Relaxed structures from a DFT study of RuCp2 adsorbed on Ge(100)-(2×1), with one OH and one H on each dimer, and every OH on the same side of the row

They can include metastable forms and reference structures, such as a clean host or a free molecule. Learned potentials proposed many of the starting structures, and made any amorphous part.

A slab (C10Ge56H34O4Ru), relaxed in r2SCAN+rVV10 with the first 32 atoms held:
105
Lattice="11.3135 0 0 0 11.3135 0 0 0 32" pbc="T T F"
H 3.679 0.85 5.012
H 9.329 0.845 5
H 4.81 1.982 5.005
H 10.466 1.981 5.005
H 0.845 3.673 5
H 6.507 3.678 5.011
H 1.98 4.81 5.005
H 7.639 4.811 5.005
H 3.673 6.502 5
H 9.335 6.507 5.012
H 4.809 7.638 5.005
H 10.467 7.639 5.005
H 0.85 9.335 5.012
H 6.502 9.33 5
H 1.982 10.467 5.005
H 7.637 10.466 5.005
Ge 2.828 0 5.94
Ge 8.485 0 5.94
Ge 0 2.828 5.94
Ge 5.657 2.828 5.94
Ge 2.828 5.657 5.94
Ge 8.485 5.657 5.94
Ge 0 8.485 5.94
Ge 5.657 8.485 5.94
Ge 1.414 1.414 7.354
Ge 7.071 1.414 7.354
Ge 4.243 4.243 7.354
Ge 9.899 4.243 7.354
Ge 1.414 7.071 7.354
Ge 7.071 7.071 7.354
Ge 4.243 9.899 7.354
Ge 9.899 9.899 7.354
Ge 11.291 0.018 8.763
Ge 8.498 2.797 8.758
Ge 2.809 2.853 8.76
Ge 0.027 5.648 8.76
Ge 5.633 5.676 8.762
Ge 2.837 8.458 8.76
Ge 8.467 8.508 8.762
Ge 5.688 11.3 8.757
Ge 4.263 1.43 10.084
Ge 7.059 4.225 10.088
Ge 9.918 7.092 10.097
Ge 1.398 9.885 10.098
Ge 1.419 4.253 10.248
Ge 4.228 7.063 10.248
Ge 9.888 1.403 10.252
Ge 7.08 9.909 10.251
Ge 8.526 5.616 11.406
Ge 2.875 11.279 11.405
Ge 5.641 2.845 11.503
Ge 11.291 8.512 11.525
Ge 11.312 2.828 11.675
Ge 2.82 5.66 11.734
Ge 5.651 8.487 11.672
Ge 8.484 11.312 11.743
Ge 1.518 1.324 12.88
Ge 7.165 6.979 12.877
Ge 6.988 1.49 13.032
Ge 9.842 4.305 13.006
Ge 1.333 7.151 13.042
Ge 4.186 9.966 13.004
Ge 4.287 4.181 13.09
Ge 9.946 9.848 13.133
Ge 6.25 5.164 14.211
Ge 0.61 10.845 14.243
Ge 5.134 0.508 14.286
Ge 3.314 2.245 14.255
Ge 7.982 3.346 14.273
Ge 10.788 6.161 14.288
Ge 8.957 7.888 14.258
Ge 2.333 9.008 14.281
H 5.492 0.127 15.731
H 8.339 3.019 15.732
H 11.135 5.777 15.736
H 2.721 8.664 15.728
O 0.503 0.394 15.819
O 6.062 5.949 15.838
H 8.855 0.034 15.916
O 2.715 2.601 15.905
O 8.277 8.154 15.9
H 7.55 7.523 16.032
H 1.993 1.983 16.103
H 5.681 5.36 16.499
H 0.054 8.634 16.532
H 0.014 11.233 16.523
C 8.774 0.155 16.987
H 10.24 1.792 17.432
H 7.234 9.948 17.53
C 11.261 8.836 17.588
C 9.508 1.086 17.792
C 7.897 10.738 17.844
H 1.558 10.345 17.996
H 9.571 7.497 18.16
C 0.743 9.741 18.363
C 10.32 8.212 18.46
Ru 9.953 10.357 18.451
C 9.085 0.926 19.145
C 8.089 11.215 19.176
C 0.287 9.676 19.714
C 10.532 8.73 19.773
H 9.449 1.485 19.992
H 7.576 10.858 20.055
H 0.686 10.238 20.544
H 9.974 8.46 20.657

A slab (C10Ge56H34O4Ru), relaxed in r2SCAN+rVV10 with the first 32 atoms held:
105
Lattice="11.3135 0 0 0 11.3135 0 0 0 32" pbc="T T F"
H 3.679 0.85 5.012
H 9.329 0.845 5
H 4.81 1.982 5.005
H 10.466 1.981 5.005
H 0.845 3.673 5
H 6.507 3.678 5.011
H 1.98 4.81 5.005
H 7.639 4.811 5.005
H 3.673 6.502 5
H 9.335 6.507 5.012
H 4.809 7.638 5.005
H 10.467 7.639 5.005
H 0.85 9.335 5.012
H 6.502 9.33 5
H 1.982 10.467 5.005
H 7.637 10.466 5.005
Ge 2.828 0 5.94
Ge 8.485 0 5.94
Ge 0 2.828 5.94
Ge 5.657 2.828 5.94
Ge 2.828 5.657 5.94
Ge 8.485 5.657 5.94
Ge 0 8.485 5.94
Ge 5.657 8.485 5.94
Ge 1.414 1.414 7.354
Ge 7.071 1.414 7.354
Ge 4.243 4.243 7.354
Ge 9.899 4.243 7.354
Ge 1.414 7.071 7.354
Ge 7.071 7.071 7.354
Ge 4.243 9.899 7.354
Ge 9.899 9.899 7.354
Ge 11.293 0.024 8.761
Ge 2.805 2.848 8.761
Ge 8.512 2.82 8.76
Ge 0.008 5.63 8.761
Ge 5.638 5.681 8.763
Ge 2.86 8.472 8.757
Ge 8.462 8.504 8.763
Ge 5.67 11.283 8.759
Ge 4.23 1.398 10.089
Ge 7.09 4.264 10.097
Ge 9.883 7.057 10.099
Ge 1.435 9.915 10.085
Ge 9.903 1.426 10.248
Ge 1.4 4.235 10.248
Ge 4.251 7.081 10.252
Ge 7.059 9.889 10.252
Ge 5.697 2.79 11.407
Ge 0.046 8.452 11.405
Ge 2.812 0.018 11.503
Ge 8.462 5.684 11.525
Ge 8.483 0.001 11.675
Ge 11.305 2.833 11.733
Ge 2.822 5.66 11.673
Ge 5.655 8.485 11.743
Ge 4.337 4.154 12.879
Ge 10.003 9.811 12.879
Ge 7.013 1.479 13.007
Ge 9.818 4.324 13.042
Ge 1.357 7.139 13.006
Ge 4.159 9.977 13.034
Ge 1.458 1.354 13.09
Ge 7.118 7.021 13.132
Ge 3.42 2.339 14.211
Ge 9.094 8.019 14.243
Ge 5.151 0.522 14.273
Ge 7.96 3.334 14.288
Ge 6.13 5.061 14.26
Ge 10.816 6.181 14.282
Ge 2.304 8.996 14.286
Ge 0.485 10.733 14.255
H 5.506 0.197 15.733
H 8.307 2.952 15.737
H 11.201 5.838 15.73
H 2.661 8.615 15.732
O 3.233 3.121 15.839
O 8.989 8.88 15.819
O 5.457 5.33 15.905
H 6.026 8.523 15.87
O 11.199 11.09 15.905
H 4.73 4.7 16.04
H 10.478 10.471 16.104
H 2.852 2.531 16.499
H 8.485 8.417 16.52
H 8.539 5.838 16.602
C 5.924 8.671 16.936
H 7.382 10.32 17.366
H 4.375 7.164 17.489
C 8.408 6.064 17.651
C 6.643 9.623 17.73
C 5.032 7.962 17.794
H 10.003 7.59 18.059
H 6.71 4.733 18.216
C 9.183 6.99 18.422
C 7.45 5.457 18.516
Ru 7.076 7.6 18.451
C 5.199 8.474 19.117
C 6.194 9.498 19.078
C 7.631 6.005 19.822
C 8.698 6.954 19.764
H 6.542 10.079 19.918
H 4.669 8.139 19.996
H 9.077 7.536 20.59
H 7.056 5.753 20.699

A slab (C10Ge56H34O4Ru), relaxed in r2SCAN+rVV10 with the first 32 atoms held:
105
Lattice="11.3135 0 0 0 11.3135 0 0 0 32" pbc="T T F"
H 3.679 0.85 5.012
H 9.329 0.845 5
H 4.81 1.982 5.005
H 10.466 1.981 5.005
H 0.845 3.673 5
H 6.507 3.678 5.011
H 1.98 4.81 5.005
H 7.639 4.811 5.005
H 3.673 6.502 5
H 9.335 6.507 5.012
H 4.809 7.638 5.005
H 10.467 7.639 5.005
H 0.85 9.335 5.012
H 6.502 9.33 5
H 1.982 10.467 5.005
H 7.637 10.466 5.005
Ge 2.828 0 5.94
Ge 8.485 0 5.94
Ge 0 2.828 5.94
Ge 5.657 2.828 5.94
Ge 2.828 5.657 5.94
Ge 8.485 5.657 5.94
Ge 0 8.485 5.94
Ge 5.657 8.485 5.94
Ge 1.414 1.414 7.354
Ge 7.071 1.414 7.354
Ge 4.243 4.243 7.354
Ge 9.899 4.243 7.354
Ge 1.414 7.071 7.354
Ge 7.071 7.071 7.354
Ge 4.243 9.899 7.354
Ge 9.899 9.899 7.354
Ge 11.294 0.024 8.761
Ge 2.806 2.847 8.761
Ge 8.512 2.819 8.76
Ge 0.009 5.63 8.761
Ge 5.639 5.679 8.762
Ge 2.86 8.471 8.757
Ge 8.463 8.503 8.763
Ge 5.671 11.283 8.759
Ge 4.232 1.398 10.089
Ge 7.09 4.263 10.098
Ge 9.884 7.057 10.099
Ge 1.435 9.915 10.084
Ge 9.904 1.424 10.249
Ge 1.401 4.234 10.249
Ge 4.253 7.079 10.251
Ge 7.061 9.888 10.253
Ge 5.698 2.789 11.41
Ge 0.047 8.452 11.406
Ge 2.814 0.017 11.502
Ge 8.464 5.683 11.525
Ge 8.485 -0.001 11.676
Ge 11.307 2.831 11.735
Ge 2.824 5.658 11.673
Ge 5.657 8.483 11.742
Ge 4.338 4.15 12.883
Ge 10.005 9.809 12.883
Ge 7.014 1.476 13.008
Ge 9.819 4.322 13.041
Ge 1.359 7.137 13.004
Ge 4.161 9.974 13.031
Ge 1.461 1.352 13.091
Ge 7.12 7.02 13.133
Ge 3.423 2.334 14.216
Ge 9.098 8.015 14.247
Ge 5.155 0.515 14.275
Ge 7.961 3.332 14.29
Ge 6.131 5.061 14.262
Ge 10.821 6.178 14.28
Ge 2.308 8.992 14.285
Ge 0.489 10.729 14.256
H 5.516 0.179 15.732
H 8.31 2.948 15.737
H 11.213 5.832 15.725
H 2.67 8.609 15.729
O 3.232 3.117 15.843
O 8.989 8.872 15.825
O 5.462 5.337 15.906
O 11.207 11.086 15.908
H 4.732 4.711 16.044
H 6.045 8.521 16.019
H 10.486 10.467 16.108
H 2.846 2.529 16.502
H 8.554 5.782 16.497
H 8.524 8.383 16.535
C 5.998 8.62 17.094
H 7.486 10.24 17.525
C 8.485 5.962 17.56
H 4.466 7.097 17.653
H 10.117 7.454 17.944
C 6.762 9.53 17.894
C 5.145 7.876 17.962
H 6.808 4.619 18.161
C 9.311 6.846 18.326
C 7.57 5.325 18.45
Ru 7.216 7.471 18.497
C 5.382 8.324 19.297
C 6.381 9.343 19.256
C 8.901 6.755 19.69
C 7.829 5.814 19.766
H 6.775 9.883 20.103
H 4.894 7.952 20.185
H 9.332 7.297 20.517
H 7.3 5.53 20.662

A slab (C10Ge56H34O4Ru), relaxed in r2SCAN+rVV10 with the first 32 atoms held:
105
Lattice="11.3135 0 0 0 11.3135 0 0 0 32" pbc="T T F"
H 3.679 0.85 5.012
H 9.329 0.845 5
H 4.81 1.982 5.005
H 10.466 1.981 5.005
H 0.845 3.673 5
H 6.507 3.678 5.011
H 1.98 4.81 5.005
H 7.639 4.811 5.005
H 3.673 6.502 5
H 9.335 6.507 5.012
H 4.809 7.638 5.005
H 10.467 7.639 5.005
H 0.85 9.335 5.012
H 6.502 9.33 5
H 1.982 10.467 5.005
H 7.637 10.466 5.005
Ge 2.828 0 5.94
Ge 8.485 0 5.94
Ge 0 2.828 5.94
Ge 5.657 2.828 5.94
Ge 2.828 5.657 5.94
Ge 8.485 5.657 5.94
Ge 0 8.485 5.94
Ge 5.657 8.485 5.94
Ge 1.414 1.414 7.354
Ge 7.071 1.414 7.354
Ge 4.243 4.243 7.354
Ge 9.899 4.243 7.354
Ge 1.414 7.071 7.354
Ge 7.071 7.071 7.354
Ge 4.243 9.899 7.354
Ge 9.899 9.899 7.354
Ge 11.293 0.025 8.761
Ge 2.805 2.848 8.762
Ge 8.511 2.821 8.76
Ge 0.009 5.63 8.76
Ge 5.638 5.681 8.763
Ge 2.86 8.472 8.757
Ge 8.462 8.504 8.763
Ge 5.669 11.284 8.759
Ge 4.232 1.401 10.09
Ge 7.09 4.266 10.098
Ge 9.884 7.058 10.098
Ge 1.437 9.917 10.083
Ge 9.904 1.427 10.248
Ge 1.401 4.236 10.249
Ge 4.252 7.082 10.252
Ge 7.06 9.891 10.252
Ge 5.698 2.793 11.41
Ge 0.048 8.453 11.402
Ge 2.813 0.02 11.503
Ge 8.463 5.686 11.525
Ge 8.483 0.004 11.675
Ge 11.306 2.834 11.734
Ge 2.823 5.661 11.674
Ge 5.656 8.487 11.743
Ge 4.339 4.157 12.884
Ge 10.006 9.813 12.874
Ge 7.014 1.481 13.008
Ge 9.819 4.326 13.042
Ge 1.359 7.141 13.005
Ge 4.16 9.979 13.033
Ge 1.46 1.356 13.09
Ge 7.12 7.025 13.132
Ge 3.421 2.34 14.214
Ge 9.099 8.023 14.24
Ge 5.152 0.523 14.274
Ge 7.961 3.337 14.29
Ge 6.133 5.067 14.264
Ge 10.818 6.183 14.28
Ge 2.305 8.998 14.285
Ge 0.485 10.734 14.253
H 5.507 0.198 15.733
H 8.31 2.955 15.738
H 11.204 5.841 15.729
H 2.662 8.616 15.731
O 3.231 3.12 15.843
O 9.001 8.893 15.812
O 5.467 5.347 15.91
H 6.063 8.585 15.903
O 11.196 11.088 15.903
H 4.74 4.72 16.052
H 10.475 10.468 16.097
H 2.847 2.53 16.499
H 8.504 8.433 16.519
H 8.543 5.861 16.595
C 5.972 8.726 16.971
H 7.447 10.36 17.398
H 4.416 7.227 17.528
C 8.432 6.087 17.647
C 5.082 8.018 17.832
C 6.705 9.667 17.764
H 10.049 7.597 18.029
H 6.731 4.772 18.238
C 9.229 7.004 18.405
C 7.482 5.489 18.526
Ru 7.129 7.635 18.468
C 6.268 9.537 19.116
C 5.265 8.52 19.157
C 7.69 6.035 19.829
C 8.765 6.972 19.755
H 4.741 8.182 20.039
H 6.628 10.109 19.956
H 9.164 7.55 20.574
H 7.127 5.787 20.716

A slab (C10Ge56H34O4Ru), relaxed in r2SCAN+rVV10 with the first 32 atoms held:
105
Lattice="11.3135 0 0 0 11.3135 0 0 0 32" pbc="T T F"
H 3.679 0.85 5.012
H 9.329 0.845 5
H 4.81 1.982 5.005
H 10.466 1.981 5.005
H 0.845 3.673 5
H 6.507 3.678 5.011
H 1.98 4.81 5.005
H 7.639 4.811 5.005
H 3.673 6.502 5
H 9.335 6.507 5.012
H 4.809 7.638 5.005
H 10.467 7.639 5.005
H 0.85 9.335 5.012
H 6.502 9.33 5
H 1.982 10.467 5.005
H 7.637 10.466 5.005
Ge 2.828 0 5.94
Ge 8.485 0 5.94
Ge 0 2.828 5.94
Ge 5.657 2.828 5.94
Ge 2.828 5.657 5.94
Ge 8.485 5.657 5.94
Ge 0 8.485 5.94
Ge 5.657 8.485 5.94
Ge 1.414 1.414 7.354
Ge 7.071 1.414 7.354
Ge 4.243 4.243 7.354
Ge 9.899 4.243 7.354
Ge 1.414 7.071 7.354
Ge 7.071 7.071 7.354
Ge 4.243 9.899 7.354
Ge 9.899 9.899 7.354
Ge 11.29 0.022 8.756
Ge 8.493 2.819 8.757
Ge 2.809 2.854 8.759
Ge 0.02 5.643 8.766
Ge 5.634 5.679 8.765
Ge 2.857 8.453 8.756
Ge 8.463 8.505 8.761
Ge 5.68 11.289 8.762
Ge 4.252 1.425 10.085
Ge 7.064 4.249 10.106
Ge 9.89 7.073 10.101
Ge 1.418 9.888 10.067
Ge 9.887 1.423 10.23
Ge 1.435 4.263 10.253
Ge 4.245 7.066 10.265
Ge 7.056 9.876 10.257
Ge 0.014 8.483 11.448
Ge 2.851 11.29 11.415
Ge 5.651 2.836 11.481
Ge 8.475 5.661 11.48
Ge 8.469 0.003 11.673
Ge 11.308 2.851 11.66
Ge 5.667 8.444 11.746
Ge 2.855 5.655 11.753
Ge 1.486 1.348 12.897
Ge 6.993 1.471 12.998
Ge 9.847 4.327 12.993
Ge 1.344 7.162 13.029
Ge 9.962 9.846 12.952
Ge 4.163 9.964 13.004
Ge 4.376 4.187 13.089
Ge 7.132 6.934 13.092
Ge 3.316 2.276 14.206
Ge 8.019 3.305 14.241
Ge 9.02 8.017 14.245
Ge 0.514 10.84 14.171
Ge 5.123 0.512 14.259
Ge 10.781 6.202 14.27
Ge 2.268 9.069 14.262
Ge 6.236 5.067 14.498
H 3.463 6.046 15.152
H 5.605 7.739 15.264
H 8.528 2.82 15.613
H 5.478 0.146 15.714
H 11.144 5.811 15.719
H 2.554 8.816 15.747
O 0.163 0.174 15.823
O 2.709 2.643 15.876
O 8.715 8.682 15.873
C 3.868 6.5 16.048
H 1.974 2.048 16.075
C 5.001 7.377 16.083
H 8.227 5.822 16.33
H 10.858 10.912 16.289
H 5.213 2.727 16.438
H 8.262 7.954 16.37
O 7.628 6.439 16.765
Ru 5.769 5.59 16.916
C 5.414 3.421 17.238
C 3.07 6.76 17.256
H 7.642 3.445 17.377
H 2.093 6.338 17.444
C 5.119 7.746 17.449
C 6.689 3.779 17.753
H 5.909 8.373 17.84
H 3.359 4.004 17.851
C 4.419 4.083 18.025
C 3.823 7.508 18.095
C 6.477 4.697 18.828
C 5.076 4.84 19.015
H 3.57 7.818 19.098
H 7.251 5.199 19.387
H 4.601 5.485 19.736
